Relaxed point defects in Ba3V4O13 (C2/c)

Each is one defect in a periodic cell, named by the atoms that it adds and removes. Nearby atoms may have rearranged, and its site needn't be the most stable one. Unless it was free, the lattice is the bulk crystal's, which may come from another functional.

La in place of one Ba atom (Ba17LaO78V24, atomic moments summing to 0.9 μB), loosely relaxed in HSE06:
120
Lattice="3.9701 0 -9.4421 -11.9928 0 -9.7776 7.9815 13.3176 0.1678" pbc="T T T"
V -2.432 8.703 -17.802
O -6.546 1.227 -17.524
O -0.979 8.295 -16.663
Ba -4.502 2.936 -16.164
O -3.704 5.613 -15.92
V 0.312 8.728 -15.599
O 0.27 12.598 -15.491
O -7.096 2.863 -14.981
O 0.83 7.312 -14.9
O -2.188 3 -14.744
O -2.238 11.861 -14.691
O -0.155 9.951 -14.384
V -0.618 11.668 -14.36
V -0.589 2.746 -14.338
V -3.527 6.127 -14.328
O -3.93 7.893 -14.323
O 4.154 12.379 -14.132
O -1.941 5.865 -13.865
O -4.872 1.604 -13.765
O -4.561 5.264 -13.332
O 3.456 9.754 -13.176
V -4.338 0.206 -13.08
V -4.371 9.037 -13.078
O -0.365 12.187 -12.785
O -0.377 3.238 -12.743
Ba -7.508 1.554 -12.599
Ba 0.483 5.95 -12.549
O 2.443 3.962 -12.152
O -5.624 8.434 -12.207
O 2.385 12.89 -12.066
O -3.03 0.684 -11.96
Ba -3.013 3.557 -11.959
O -3.016 9.443 -11.981
Ba -3.032 12.275 -11.963
O -8.478 3.982 -11.812
Ba 4.965 8.002 -11.8
O -0.408 8.436 -11.741
O 7.519 12.894 -11.542
Ba 1.465 1.541 -11.356
Ba -6.51 5.966 -11.378
Ba 1.5 10.404 -11.341
O -5.659 3.215 -11.199
O 2.34 7.567 -11.047
V -1.712 0.21 -10.852
V -1.669 9.04 -10.88
O -9.751 0.874 -10.748
O -1.419 5.261 -10.587
O 6.453 9.751 -10.409
O -1.172 1.611 -10.176
O -1.175 10.484 -10.241
O -4.044 5.826 -10.108
O 6.775 6.013 -9.94
O 3.818 10.321 -9.904
V -10.716 1.733 -9.683
O -5.836 0.952 -9.579
O 3.604 1.492 -9.606
V -5.451 2.722 -9.605
V -2.478 6.123 -9.614
O -2.108 7.898 -9.634
O -5.861 10.024 -9.579
O 5.767 12.382 -9.462
O 5.663 3.475 -9.438
V 2.56 7.12 -9.439
V 5.393 10.611 -9.429
O 2.336 5.322 -9.319
V 10.523 11.694 -9.257
O -3.856 2.992 -9.19
O -3.819 11.939 -9.214
O 1.06 2.849 -8.958
O -6.766 7.188 -9.035
O 4.126 7.512 -9.016
O 1.124 11.719 -8.899
O -6.475 3.586 -8.598
O 1.493 7.962 -8.452
V 1.705 4.152 -8.188
V 1.646 13.117 -8.194
O 9.605 12.636 -8.134
O -2.326 5.629 -8.012
Ba -1.544 2.928 -7.771
O 5.55 10.134 -7.827
Ba -1.53 11.759 -7.779
O -7.613 0.429 -7.539
Ba 6.465 7.362 -7.536
O 0.496 4.832 -7.315
Ba -5.022 5.466 -7.284
La 2.967 0.856 -7.124
O 2.976 3.452 -7.087
O 8.286 9.37 -7.148
Ba 2.97 9.752 -7.07
O 2.968 12.669 -7.073
O -2.414 0.433 -6.963
O -2.383 9.332 -7.021
O 5.452 4.838 -6.85
Ba -0.499 7.356 -6.617
O 0.503 1.247 -6.431
Ba 7.473 11.741 -6.417
O 0.364 10.125 -6.326
V 4.242 4.158 -5.978
V 4.298 13.127 -5.957
O -3.542 3.614 -5.908
O 4.459 7.968 -5.71
O 1.825 7.526 -5.155
O 4.814 11.733 -5.246
O -4.171 0.976 -4.915
O 3.601 5.33 -4.858
V 0.732 1.727 -4.828
O 0.354 3.479 -4.703
V 3.391 7.128 -4.726
V 0.542 10.605 -4.725
O 2.371 1.444 -4.589
O 2.118 10.315 -4.255
O -0.814 6 -4.233
O 7.114 10.477 -3.932
O -0.24 0.878 -3.764
V -0.262 4.623 -3.52
O 3.609 7.57 -3.118
Ba 4.472 10.417 -2.78
O 0.982 5.142 -2.344
O 6.327 12.224 -1.406
V 2.259 4.631 -1.199

W in place of one V atom (Ba18O78V23W, charge +1), loosely relaxed in r2SCAN:
120
Lattice="3.9701 0 -9.4421 -11.9928 0 -9.7776 7.9815 13.3176 0.1678" pbc="T T T"
V -2.302 8.696 -17.829
O -6.42 1.229 -17.513
O -1.034 8.165 -16.677
Ba -4.458 2.964 -16.087
O -3.637 5.66 -15.983
V 0.283 8.639 -15.559
O 0.543 12.46 -15.27
O -7.155 2.803 -15.056
O 0.816 7.215 -14.889
O -2.143 3.04 -14.751
O -2.113 11.921 -14.821
V -3.471 6.152 -14.368
O -3.857 7.929 -14.369
V -0.549 2.733 -14.288
O -0.215 9.796 -14.323
V -0.535 11.577 -14.308
O 4.183 12.384 -14.186
O -1.882 5.869 -13.892
O -4.869 1.616 -13.759
O -4.532 5.254 -13.397
O 3.403 9.758 -13.197
V -4.326 0.184 -13.101
V -4.331 9.075 -13.123
Ba -7.473 1.506 -12.686
O -0.372 3.238 -12.679
O -0.397 12.079 -12.697
Ba 0.465 5.962 -12.458
O -5.602 8.456 -12.259
O 2.414 4.01 -12.055
Ba -3.053 12.315 -12.09
O 2.383 12.844 -12.099
O -3.012 9.508 -11.994
O -3.046 0.662 -11.945
Ba -3.014 3.538 -11.944
O -8.43 4.029 -11.903
Ba 4.968 8.05 -11.819
O -0.429 8.432 -11.683
Ba -6.438 5.973 -11.498
O 7.489 12.843 -11.499
Ba 1.376 1.521 -11.338
Ba 1.489 10.375 -11.281
O -5.675 3.213 -11.246
O 2.355 7.634 -11.081
V -1.748 0.183 -10.807
O -9.532 0.835 -10.808
V -1.707 9.066 -10.84
O -1.459 5.275 -10.573
O 6.517 9.742 -10.396
O -1.209 1.618 -10.157
O -1.198 10.503 -10.171
O -4.115 5.825 -10.066
O 3.695 1.534 -9.865
O 3.848 10.248 -9.885
W -10.588 1.774 -9.738
O -5.831 0.93 -9.624
V -5.5 2.717 -9.632
V -2.526 6.14 -9.588
O -2.199 7.926 -9.595
O -5.677 9.866 -9.566
V 2.546 7.138 -9.471
O 5.788 3.568 -9.431
O 2.197 5.352 -9.444
V 5.431 10.577 -9.403
O 5.735 12.367 -9.389
V 10.526 11.663 -9.295
O -3.912 3.034 -9.155
O -3.851 12.091 -9.197
O -6.816 7.297 -9.104
O 4.145 7.435 -9.019
O 1.091 2.8 -8.899
O 1.119 11.685 -8.87
O -6.575 3.57 -8.64
O 1.485 8.007 -8.477
O 9.424 12.485 -8.309
V 1.672 4.204 -8.22
V 1.635 13.122 -8.205
O -2.352 5.641 -7.978
O 5.611 10.074 -7.793
Ba -1.532 2.919 -7.742
Ba -1.511 11.72 -7.718
O -7.64 0.464 -7.565
Ba 6.48 7.381 -7.563
O 0.438 4.859 -7.331
Ba -4.985 5.31 -7.262
O 8.417 9.343 -7.208
O 3.014 3.681 -7.134
Ba 2.973 9.762 -7.074
O -2.467 0.441 -6.976
Ba 2.888 0.834 -6.961
O -2.428 9.281 -6.987
O 2.923 12.67 -7.039
O 5.565 4.855 -6.838
Ba -0.482 7.341 -6.61
Ba 7.444 11.784 -6.453
O 0.339 10.089 -6.355
O 0.29 1.2 -6.29
V 4.293 4.211 -5.988
V 4.262 13.12 -5.933
O -3.456 3.588 -5.842
O 4.51 8.016 -5.698
O 4.806 11.689 -5.277
O 1.849 7.477 -5.167
O -4.173 0.951 -4.838
O 3.753 5.358 -4.773
V 0.493 1.732 -4.693
O 0.192 3.518 -4.719
V 3.44 7.149 -4.713
V 0.519 10.593 -4.746
O 2.093 1.408 -4.254
O 2.098 10.258 -4.256
O -0.875 6.073 -4.18
O 7.171 10.533 -3.994
O -0.549 0.891 -3.662
V -0.32 4.668 -3.493
O 3.632 7.624 -3.098
Ba 4.46 10.396 -2.86
O 1.007 5.179 -2.368
O 6.329 12.11 -1.469
V 2.333 4.738 -1.287
O 2.903 6.13 -0.611

W in place of one V atom (Ba18O78V23W, charge -1), loosely relaxed in r2SCAN:
120
Lattice="3.9701 0 -9.4421 -11.9928 0 -9.7776 7.9815 13.3176 0.1678" pbc="T T T"
V -2.297 8.688 -17.822
O -6.414 1.234 -17.509
O -1.035 8.169 -16.656
Ba -4.467 2.951 -16.101
O -3.637 5.647 -15.987
V 0.301 8.635 -15.559
O 0.546 12.458 -15.292
O -7.163 2.794 -15.067
O 0.824 7.201 -14.893
O -2.112 11.904 -14.828
O -2.158 3.021 -14.749
V -3.469 6.142 -14.37
O -3.86 7.906 -14.363
V -0.556 2.731 -14.295
O -0.192 9.807 -14.322
V -0.527 11.577 -14.318
O 4.172 12.373 -14.164
O -1.872 5.866 -13.903
O -4.869 1.633 -13.754
O -4.525 5.243 -13.389
O 3.429 9.746 -13.179
V -4.344 0.193 -13.087
V -4.338 9.074 -13.123
Ba -7.489 1.532 -12.684
O -0.379 3.237 -12.685
O -0.393 12.083 -12.706
Ba 0.485 5.954 -12.46
O -5.614 8.451 -12.254
O 2.396 3.995 -12.053
Ba -3.049 12.299 -12.098
O 2.36 12.854 -12.084
O -3.008 9.5 -12.001
O -3.049 0.662 -11.94
Ba -3.01 3.529 -11.943
O -8.383 3.994 -11.909
Ba 4.973 7.985 -11.823
O -0.413 8.422 -11.697
Ba -6.447 5.968 -11.497
O 7.507 12.848 -11.517
Ba 1.394 1.535 -11.353
Ba 1.486 10.379 -11.289
O -5.65 3.203 -11.237
O 2.351 7.656 -11.078
V -1.694 9.065 -10.854
V -1.733 0.189 -10.819
O -9.554 0.825 -10.832
O -1.451 5.263 -10.58
O 6.498 9.732 -10.422
O -1.205 1.631 -10.164
O -1.199 10.514 -10.184
O -4.111 5.816 -10.069
O 3.831 10.268 -9.873
O 3.663 1.523 -9.835
W -10.605 1.763 -9.743
O -5.816 0.932 -9.604
V -5.475 2.708 -9.623
V -2.518 6.131 -9.592
O -2.193 7.907 -9.613
O 5.76 3.54 -9.462
V 2.531 7.153 -9.469
O -5.649 9.869 -9.549
O 2.171 5.379 -9.444
V 5.427 10.575 -9.415
O 5.754 12.354 -9.403
V 10.541 11.657 -9.296
O -3.883 3.022 -9.153
O -3.832 12.09 -9.21
O -6.784 7.272 -9.096
O 4.131 7.445 -9.008
O 1.079 2.802 -8.908
O 1.126 11.666 -8.867
O -6.549 3.564 -8.627
O 1.47 8.025 -8.474
O 9.438 12.476 -8.302
V 1.661 4.207 -8.223
V 1.633 13.108 -8.194
O -2.347 5.637 -7.978
O 5.615 10.071 -7.805
Ba -1.52 2.914 -7.731
Ba -1.507 11.715 -7.73
O -7.648 0.458 -7.558
Ba 6.492 7.365 -7.593
O 0.433 4.866 -7.318
Ba -4.983 5.329 -7.267
O 3.015 3.685 -7.151
O 8.405 9.343 -7.221
Ba 2.975 9.771 -7.079
O -2.455 0.44 -6.991
Ba 2.892 0.845 -6.965
O -2.412 9.283 -6.998
O 2.924 12.658 -7.031
O 5.577 4.852 -6.857
Ba -0.485 7.332 -6.593
Ba 7.45 11.778 -6.456
O 0.293 1.194 -6.305
O 0.34 10.093 -6.35
V 4.3 4.208 -6.006
O -3.47 3.593 -5.858
V 4.275 13.113 -5.94
O 4.526 8.024 -5.719
O 4.814 11.675 -5.28
O 1.862 7.497 -5.194
O -4.163 0.961 -4.848
O 3.757 5.376 -4.801
V 0.499 1.725 -4.701
O 0.195 3.491 -4.714
V 3.452 7.158 -4.735
V 0.53 10.595 -4.738
O 2.109 1.401 -4.276
O 2.122 10.275 -4.274
O -0.856 6.102 -4.16
O 7.182 10.542 -4
O -0.537 0.877 -3.66
V -0.322 4.67 -3.483
O 3.641 7.632 -3.119
Ba 4.467 10.398 -2.864
O 1.01 5.164 -2.385
O 6.333 12.094 -1.474
V 2.372 4.739 -1.3
O 2.888 6.169 -0.615

W in place of one V atom (Ba18O78V23W, atomic moments summing to 0.9 μB), loosely relaxed in r2SCAN:
120
Lattice="3.9701 0 -9.4421 -11.9928 0 -9.7776 7.9815 13.3176 0.1678" pbc="T T T"
V -2.289 8.689 -17.819
O -6.409 1.221 -17.5
O -1.037 8.161 -16.649
Ba -4.486 2.956 -16.116
O -3.636 5.651 -15.992
V 0.289 8.638 -15.548
O 0.538 12.441 -15.284
O -7.161 2.814 -15.063
O 0.823 7.214 -14.884
O -2.159 3.024 -14.759
O -2.12 11.89 -14.823
V -3.473 6.146 -14.378
O -3.857 7.923 -14.374
V -0.565 2.728 -14.292
O -0.206 9.788 -14.307
V -0.539 11.57 -14.311
O 4.173 12.389 -14.163
O -1.882 5.866 -13.902
O -4.87 1.628 -13.76
O -4.529 5.249 -13.402
O 3.429 9.75 -13.182
V -4.342 0.198 -13.087
V -4.331 9.07 -13.13
Ba -7.515 1.549 -12.673
O -0.397 3.234 -12.685
O -0.399 12.071 -12.702
Ba 0.501 5.938 -12.463
O -5.598 8.455 -12.261
O 2.387 3.989 -12.061
Ba -3.05 12.341 -12.09
O 2.368 12.86 -12.086
O -3.009 9.507 -12.005
O -3.048 0.667 -11.938
Ba -3.012 3.549 -11.942
O -8.357 3.97 -11.929
Ba 4.976 7.954 -11.811
O -0.433 8.428 -11.683
Ba -6.472 5.949 -11.494
O 7.504 12.859 -11.509
Ba 1.414 1.548 -11.351
Ba 1.494 10.376 -11.295
O -5.627 3.196 -11.226
O 2.327 7.665 -11.071
V -1.734 0.194 -10.814
O -9.542 0.811 -10.822
V -1.711 9.063 -10.846
O -1.445 5.278 -10.571
O 6.501 9.738 -10.413
O -1.2 1.625 -10.152
O -1.203 10.502 -10.177
O -4.101 5.811 -10.069
O 6.848 6.215 -10.048
O 3.834 10.276 -9.879
O 3.67 1.511 -9.834
W -10.595 1.759 -9.738
O -5.795 0.908 -9.609
V -5.459 2.697 -9.618
V -2.517 6.136 -9.585
O -2.209 7.927 -9.601
O -5.651 9.849 -9.558
V 2.507 7.161 -9.464
O 5.766 3.518 -9.446
O 2.164 5.376 -9.445
V 5.426 10.582 -9.416
O 5.754 12.37 -9.4
V 10.532 11.648 -9.292
O -3.849 12.071 -9.187
O -3.876 3.021 -9.133
O -6.778 7.283 -9.094
O 4.095 7.472 -8.991
O 1.076 2.815 -8.903
O 1.125 11.673 -8.873
O -6.539 3.547 -8.628
O 1.438 8.03 -8.476
O 9.425 12.464 -8.306
V 1.666 4.214 -8.224
V 1.645 13.106 -8.201
O -2.345 5.642 -7.973
O 5.613 10.081 -7.806
Ba -1.51 2.918 -7.709
Ba -1.516 11.734 -7.723
O -7.632 0.452 -7.57
Ba 6.489 7.354 -7.637
O 0.439 4.869 -7.323
Ba -4.984 5.311 -7.268
O 8.416 9.339 -7.223
O 3.012 3.688 -7.149
Ba 2.974 9.749 -7.08
O -2.476 0.436 -6.975
Ba 2.896 0.84 -6.972
O -2.428 9.284 -6.982
O 2.92 12.653 -7.025
O 5.562 4.861 -6.842
Ba -0.485 7.333 -6.557
Ba 7.448 11.79 -6.455
O 0.29 1.19 -6.32
O 0.338 10.102 -6.345
V 4.287 4.219 -5.997
V 4.26 13.112 -5.925
O -3.474 3.59 -5.845
O 4.539 8.023 -5.722
O 4.812 11.685 -5.268
O 1.877 7.519 -5.204
O -4.177 0.947 -4.837
O 3.748 5.375 -4.795
V 0.495 1.724 -4.714
O 0.191 3.482 -4.725
V 3.46 7.168 -4.738
V 0.531 10.599 -4.734
O 2.099 1.381 -4.281
O 2.121 10.284 -4.269
O -0.863 6.105 -4.156
O 7.163 10.524 -4.005
O -0.55 0.868 -3.684
V -0.315 4.669 -3.478
O 3.655 7.653 -3.128
Ba 4.456 10.39 -2.854
O 0.99 5.168 -2.392
O 6.333 12.09 -1.468
V 2.406 4.75 -1.303

W in place of one V atom (Ba18O78V23W, charge +1), relaxed in HSE06:
120
Lattice="3.9701 0 -9.4421 -11.9928 0 -9.7776 7.9815 13.3176 0.1678" pbc="T T T"
V -2.305 8.696 -17.817
O -6.416 1.236 -17.534
O -1.035 8.166 -16.671
Ba -4.45 2.959 -16.079
O -3.635 5.66 -15.957
V 0.284 8.641 -15.566
O 0.514 12.444 -15.295
O -7.161 2.822 -15.054
O 0.816 7.242 -14.883
O -2.138 3.024 -14.751
O -2.115 11.907 -14.813
V -3.464 6.152 -14.358
O -0.217 9.804 -14.353
V -0.555 2.731 -14.302
O -3.862 7.921 -14.335
V -0.545 11.577 -14.324
O 4.177 12.377 -14.152
O -1.886 5.881 -13.896
O -4.862 1.596 -13.758
O -4.501 5.263 -13.378
O 3.426 9.772 -13.175
V -4.332 0.182 -13.088
V -4.333 9.076 -13.112
Ba -7.473 1.514 -12.698
O -0.374 3.235 -12.708
O -0.399 12.075 -12.726
Ba 0.46 5.972 -12.457
O -5.598 8.474 -12.257
O 2.418 4.025 -12.062
Ba -3.053 12.304 -12.091
O 2.383 12.859 -12.098
O -3.01 9.503 -11.993
O -3.046 0.65 -11.944
Ba -3.017 3.529 -11.942
O -8.43 4.045 -11.907
Ba 4.965 8.044 -11.82
O -0.429 8.447 -11.684
Ba -6.428 5.99 -11.498
O 7.491 12.862 -11.503
Ba 1.382 1.535 -11.345
Ba 1.494 10.387 -11.279
O -5.674 3.207 -11.217
O 2.354 7.635 -11.052
V -1.7 9.062 -10.851
V -1.741 0.18 -10.82
O -9.556 0.846 -10.83
O -1.492 5.285 -10.594
O 6.487 9.754 -10.413
O -1.207 1.594 -10.158
O -1.203 10.482 -10.173
O -4.117 5.838 -10.064
O 3.688 1.548 -9.857
O 3.85 10.269 -9.88
W -10.598 1.776 -9.752
O -5.837 0.935 -9.59
V -5.489 2.712 -9.619
V -2.539 6.14 -9.601
O -2.196 7.917 -9.629
O 5.791 3.56 -9.464
V 2.552 7.138 -9.457
O -5.67 9.869 -9.529
O 2.189 5.362 -9.413
V 5.424 10.582 -9.414
O 5.745 12.361 -9.418
V 10.536 11.656 -9.279
O -3.912 3.017 -9.157
O -3.853 12.071 -9.195
O -6.814 7.319 -9.102
O 4.14 7.424 -9.023
O 1.09 2.822 -8.899
O 1.121 11.707 -8.869
O -6.542 3.557 -8.621
O 1.514 8.002 -8.457
O 9.453 12.469 -8.289
V 1.668 4.204 -8.21
V 1.627 13.123 -8.191
O -2.355 5.641 -8.006
O 5.611 10.083 -7.818
Ba -1.536 2.91 -7.744
Ba -1.516 11.699 -7.716
O -7.641 0.446 -7.56
Ba 6.472 7.376 -7.561
O 0.442 4.846 -7.329
Ba -4.985 5.315 -7.264
O 8.422 9.331 -7.207
O 3.011 3.685 -7.133
Ba 2.973 9.775 -7.07
O -2.468 0.429 -6.976
Ba 2.881 0.836 -6.957
O -2.436 9.268 -6.988
O 2.922 12.683 -7.037
O 5.559 4.838 -6.835
Ba -0.477 7.333 -6.613
Ba 7.45 11.774 -6.453
O 0.292 1.2 -6.268
O 0.338 10.094 -6.325
V 4.294 4.209 -5.995
O -3.481 3.575 -5.863
V 4.268 13.124 -5.943
O 4.482 8.006 -5.722
O 4.8 11.711 -5.275
O 1.851 7.472 -5.172
O -4.168 0.959 -4.867
O 3.75 5.365 -4.807
V 0.506 1.728 -4.685
O 0.198 3.507 -4.688
V 3.43 7.149 -4.733
V 0.522 10.596 -4.729
O 2.096 1.416 -4.263
O 2.091 10.273 -4.254
O -0.869 6.048 -4.187
O 7.175 10.513 -3.995
O -0.518 0.902 -3.648
V -0.321 4.666 -3.488
O 3.63 7.625 -3.133
Ba 4.454 10.407 -2.859
O 1.009 5.173 -2.369
O 6.331 12.1 -1.439
V 2.341 4.739 -1.302
O 2.902 6.11 -0.614

W in place of one V atom (Ba18O78V23W, atomic moments summing to 0.9 μB), loosely relaxed in HSE06:
120
Lattice="3.9701 0 -9.4421 -11.9928 0 -9.7776 7.9815 13.3176 0.1678" pbc="T T T"
V -2.289 8.686 -17.811
O -6.411 1.219 -17.522
O -1.032 8.166 -16.647
Ba -4.472 2.943 -16.114
O -3.632 5.651 -15.965
V 0.294 8.64 -15.554
O 0.508 12.42 -15.312
O -7.164 2.834 -15.065
O 0.827 7.239 -14.876
O -2.152 3.012 -14.76
O -2.123 11.877 -14.811
V -3.463 6.145 -14.366
V -0.569 2.726 -14.308
O -3.852 7.915 -14.333
O -0.203 9.795 -14.334
V -0.547 11.567 -14.325
O 4.168 12.375 -14.129
O -1.884 5.876 -13.902
O -4.861 1.605 -13.762
O -4.498 5.258 -13.384
O 3.461 9.755 -13.155
V -4.343 0.195 -13.079
V -4.333 9.07 -13.114
Ba -7.511 1.576 -12.675
O -0.395 3.229 -12.714
O -0.398 12.067 -12.732
Ba 0.491 5.951 -12.462
O -5.593 8.471 -12.253
O 2.389 4.015 -12.062
Ba -3.048 12.324 -12.093
O 2.374 12.878 -12.082
O -3.006 9.505 -12.001
O -3.047 0.661 -11.94
Ba -3.013 3.538 -11.943
O -8.324 3.983 -11.922
Ba 4.983 7.939 -11.8
O -0.431 8.44 -11.686
Ba -6.451 5.976 -11.497
O 7.5 12.878 -11.516
Ba 1.411 1.559 -11.349
Ba 1.505 10.392 -11.292
O -5.61 3.19 -11.193
O 2.327 7.664 -11.047
V -1.701 9.061 -10.856
V -1.732 0.192 -10.827
O -9.569 0.818 -10.84
O -1.48 5.291 -10.59
O 6.464 9.757 -10.432
O -1.199 1.601 -10.156
O -1.201 10.479 -10.177
O -4.106 5.821 -10.063
O 6.834 6.23 -10.052
O 3.831 10.303 -9.867
O 3.652 1.511 -9.827
W -10.615 1.752 -9.753
O -5.794 0.918 -9.569
V -5.447 2.697 -9.598
V -2.533 6.139 -9.599
O -2.211 7.919 -9.636
O 5.753 3.497 -9.47
V 2.502 7.168 -9.45
O -5.649 9.848 -9.529
O 2.147 5.392 -9.414
V 5.414 10.592 -9.425
O 5.76 12.368 -9.429
V 10.543 11.638 -9.28
O -3.846 12.042 -9.194
O -3.873 3.006 -9.13
O -6.767 7.296 -9.088
O 4.075 7.47 -8.987
O 1.07 2.845 -8.903
O 1.128 11.695 -8.871
O -6.507 3.543 -8.608
O 1.449 8.03 -8.465
O 9.456 12.441 -8.285
V 1.658 4.222 -8.212
V 1.64 13.106 -8.186
O -2.351 5.649 -8.001
O 5.612 10.094 -7.831
Ba -1.521 2.907 -7.718
Ba -1.514 11.713 -7.723
O -7.627 0.436 -7.558
Ba 6.479 7.344 -7.648
O 0.438 4.858 -7.316
Ba -4.984 5.317 -7.266
O 8.421 9.319 -7.227
O 3.007 3.699 -7.147
Ba 2.97 9.76 -7.079
O -2.472 0.421 -6.983
Ba 2.888 0.84 -6.969
O -2.431 9.268 -6.983
O 2.925 12.658 -7.024
O 5.564 4.844 -6.842
Ba -0.474 7.328 -6.567
Ba 7.452 11.767 -6.455
O 0.286 1.195 -6.29
O 0.335 10.104 -6.314
V 4.293 4.22 -6.01
O -3.496 3.576 -5.866
V 4.272 13.114 -5.939
O 4.514 8.015 -5.749
O 4.814 11.709 -5.267
O 1.881 7.513 -5.213
O -4.172 0.956 -4.873
O 3.75 5.385 -4.832
V 3.454 7.17 -4.762
V 0.498 1.723 -4.701
O 0.181 3.481 -4.695
V 0.537 10.596 -4.716
O 2.09 1.396 -4.29
O 2.12 10.301 -4.273
O -0.868 6.06 -4.172
O 7.169 10.503 -4.002
O -0.528 0.885 -3.669
V -0.324 4.661 -3.472
O 3.657 7.656 -3.167
Ba 4.446 10.404 -2.859
O 0.957 5.138 -2.403
O 6.334 12.077 -1.44
V 2.436 4.755 -1.309

Hf in place of one Ba atom (Ba17HfO78V24, charge +2), loosely relaxed in r2SCAN:
120
Lattice="3.9701 0 -9.4421 -11.9928 0 -9.7776 7.9815 13.3176 0.1678" pbc="T T T"
O -2.866 7.51 -18.436
O -7.285 1.232 -17.656
V -2.464 8.856 -17.547
O -1.095 8.385 -16.482
Ba -4.452 3.013 -16.18
O -3.727 5.733 -15.941
V 0.368 8.814 -15.542
O 0.146 12.938 -15.338
O -7.262 2.601 -15.152
O -2.16 3.015 -14.801
O 0.881 7.397 -14.843
O -2.219 11.666 -14.615
O 0.165 10.133 -14.351
V -0.549 2.784 -14.349
V -3.557 6.155 -14.299
V -0.591 11.748 -14.269
O 4.09 12.347 -14.272
O -3.974 7.91 -14.108
O -1.954 5.864 -13.865
O -4.898 1.614 -13.805
O -4.597 5.199 -13.373
V -4.346 0.168 -13.176
O 3.44 9.703 -13.202
V -4.414 9.088 -12.889
O -0.376 3.311 -12.749
O -0.438 12.235 -12.67
Ba -7.425 1.536 -12.548
Ba 0.453 5.967 -12.498
O -3.02 0.609 -12.064
O 2.385 12.838 -12.132
Ba -3.016 3.5 -11.997
O 2.376 4.016 -12.033
O -5.663 8.51 -11.964
Ba -3.072 12.329 -11.958
O -8.435 3.978 -11.925
Ba 4.96 7.945 -11.835
O -0.437 8.451 -11.834
O -3.039 9.546 -11.844
O 7.534 12.829 -11.57
Ba 1.396 1.552 -11.462
Ba -6.496 5.989 -11.356
Ba 1.534 10.365 -11.316
O -5.674 3.289 -11.249
O 2.331 7.524 -11.056
V -1.732 0.154 -10.905
V -1.627 9.052 -10.848
O -1.501 5.18 -10.538
O 6.46 9.689 -10.42
O -9.497 0.577 -10.302
O -1.211 1.6 -10.266
O -1.015 10.443 -10.169
O -4.133 5.921 -9.999
O 6.848 5.932 -9.916
V -10.719 1.625 -9.838
O 3.816 10.293 -9.837
O -5.904 1.029 -9.669
V -5.482 2.796 -9.641
V -2.514 6.127 -9.571
O -2.024 7.871 -9.611
O 5.844 3.315 -9.473
O 5.758 12.36 -9.47
V 2.597 7.128 -9.427
V 5.422 10.575 -9.41
O -3.64 11.64 -9.36
O 0.986 2.937 -9.173
O -3.866 3.026 -9.232
O 2.428 5.325 -9.219
O 4.189 7.532 -9.069
V 10.676 11.868 -9.028
O 1.179 11.758 -8.842
O 9.833 10.313 -8.731
O -6.497 3.707 -8.63
O 1.535 8 -8.441
V 1.678 4.102 -8.232
V 1.637 13.226 -8.212
Ba -1.567 2.964 -7.876
O -2.355 5.652 -7.948
O 5.63 10.118 -7.79
Ba -1.448 11.786 -7.825
O 10.3 13.093 -7.832
O -7.671 0.531 -7.584
Ba 6.408 7.316 -7.57
O 0.48 4.764 -7.3
Ba -5.014 5.477 -7.222
O 2.911 3.231 -7.14
O -2.41 9.307 -7.13
Ba 2.985 9.82 -7.071
O 2.975 12.88 -7.066
O -2.323 0.471 -6.922
O 5.42 4.718 -6.928
O 8.221 9.215 -6.822
Hf 3.087 1.08 -6.665
O 0.882 1.391 -6.622
Ba -0.479 7.321 -6.647
O 0.322 10.051 -6.383
Ba 7.416 11.733 -6.24
V 4.183 4.027 -6.079
O -3.491 3.661 -5.921
V 4.329 13.201 -5.943
O 4.422 7.893 -5.767
O 4.786 11.734 -5.288
O 1.785 7.447 -5.133
O 3.539 5.193 -4.962
V 0.709 1.657 -4.946
O -4.059 1.026 -4.83
V 3.369 7.021 -4.772
V 0.506 10.566 -4.78
O 2.367 1.371 -4.568
O 0.191 3.327 -4.637
O -0.326 0.523 -4.278
O 2.11 10.294 -4.324
O -0.812 5.964 -4.21
O 7.041 10.522 -3.795
V -0.305 4.577 -3.46
O 3.635 7.444 -3.151
Ba 4.383 10.369 -2.825
O 0.986 5.074 -2.316
O 0.065 1.441 -1.194
V 2.314 4.561 -1.224
O 6.304 12.333 -1.147
